BaGa6 (P4/mmm)

BaGa6 was derived from SrGa6 (P4/mmm; itself a constructed crystal) by replacing Sr by Ba.

Method
Our DFT code relaxed the cell in r2SCAN, with our DFT code's soft PAW datasets, plane waves to 500 eV, Gaussian smearing of 0.1 eV. A copy was also relaxed with PBEsol (our DFT code), the machine-learned potential PET-MAD-S 1.6 and the hybrid HSEsol (our DFT code).

Computing times, on virtual CPUs of a shared Intel Xeon server
Method | k-points | One run
r2SCAN (our DFT code) | 9×9×5 | 65 s on 1 CPU
r2SCAN (VASP) | 9×9×5 | not given
PBEsol (our DFT code) | 9×9×5 | 43 s on 1 CPU
r2SCAN+SOC (our DFT code) | 9×9×5 | 86 s on 2 CPUs
HSEsol (our DFT code) | 7×7×4 | 61 s on 4 CPUs
HSE06 (our DFT code) | 7×7×4 | 64 s on 4 CPUs
PET-MAD-S 1.6 | n/a | under 1 s on 1 CPU
One run is the wall time to compute the 7-atom cell from scratch, at fixed geometry with those k-points, plus any analysis of its bands, orbitals and charges, which differs between methods.

HSEsol tends to make a metal's bands too wide and its moments too large, so a GGA is often nearer to measurement. HSEsol is HSE06's screened hybrid on PBEsol in place of PBE. The density of states is a broadened average over interpolated bands, and can be 20% or more from the value at the Fermi level itself.

Structure
The crystal is tetragonal (P4/mmm). Its primitive cell in fractional coordinates:
a, b, c = 4.437, 4.437, 7.904 Å; α, β, γ = 90°, 90°, 90°
Ga 0.5 0.5 0.1704
Ga 0.5 0.5 0.8296
Ga 0 0.5 0.3454
Ga 0 0.5 0.6546
Ga 0.5 0 0.3454
Ga 0.5 0 0.6546
Ba 0 0 0

Properties
Formation energy (eV/atom): r2SCAN gives −0.288, PBEsol gives −0.277, PET-MAD-S 1.6 gives −0.311
Volume per atom (Å³): r2SCAN gives 22.23, PBEsol gives 21.52, PET-MAD-S 1.6 gives 22.09, HSEsol gives 21.49
Bulk modulus (GPa): PET-MAD-S 1.6 gives 49
Density of states at E_F (states/eV per atom): r2SCAN gives 0.38, PBEsol gives 0.40, HSEsol gives 0.32
Highest phonon at Γ (cm⁻¹): PBEsol gives 249, PET-MAD-S 1.6 gives 253

It has no band gap in r2SCAN, and the states at the Fermi level are mainly Ga p. It has none in HSEsol or HSE06 either.

Stability
At 0 K, PBEsol finds it unstable, with imaginary vibration at the zone centre (down to 31i cm⁻¹).